Relaxed crystal structures

NdPt2Ge2 (P4/nmm), relaxed in r2SCAN:
{"group": "P4/nmm", "origin": 2, "cell": {"a": 4.368, "c": 9.962}, "sites": [["Nd", "2c", 0.25, 0.25, 0.2543], ["Pt", "2a", 0.75, 0.25, 0], ["Pt", "2c", 0.25, 0.25, 0.6227], ["Ge", "2b", 0.75, 0.25, 0.5], ["Ge", "2c", 0.25, 0.25, 0.87]]}

LuPt2Si2 (Fmmm), relaxed in r2SCAN:
{"group": "Fmmm", "cell": {"a": 5.515, "b": 6.381, "c": 9.59}, "sites": [["Lu", "4a", 0, 0, 0], ["Pt", "8f", 0.25, 0.25, 0.25], ["Si", "8i", 0, 0, 0.3798]]}

LuPt2Si2 (C2/m), relaxed in r2SCAN:
{"group": "C2/m", "cell": {"a": 5.497, "b": 6.622, "c": 5.532, "beta": 122.5}, "sites": [["Lu", "2a", 0, 0, 0], ["Pt", "4h", 0, 0.2769, 0.5], ["Si", "4i", 0.3494, 0, 0.7469]]}

LuPt2Si2 (C2/m), relaxed in PBEsol:
{"group": "C2/m", "cell": {"a": 5.468, "b": 6.603, "c": 5.508, "beta": 122.61}, "sites": [["Lu", "2a", 0, 0, 0], ["Pt", "4h", 0, 0.2777, 0.5], ["Si", "4i", 0.3477, 0, 0.7468]]}

ScPt2Si2 (C2/m), relaxed in PBEsol:
{"group": "C2/m", "cell": {"a": 5.394, "b": 6.657, "c": 5.43, "beta": 123.33}, "sites": [["Sc", "2a", 0, 0, 0], ["Pt", "4h", 0, 0.2819, 0.5], ["Si", "4i", 0.3393, 0, 0.7431]]}

YPt2Si2 (C2/m), relaxed in PBEsol:
{"group": "C2/m", "cell": {"a": 5.533, "b": 6.488, "c": 5.58, "beta": 121.73}, "sites": [["Y", "2a", 0, 0, 0], ["Pt", "4h", 0, 0.2726, 0.5], ["Si", "4i", 0.3559, 0, 0.7503]]}
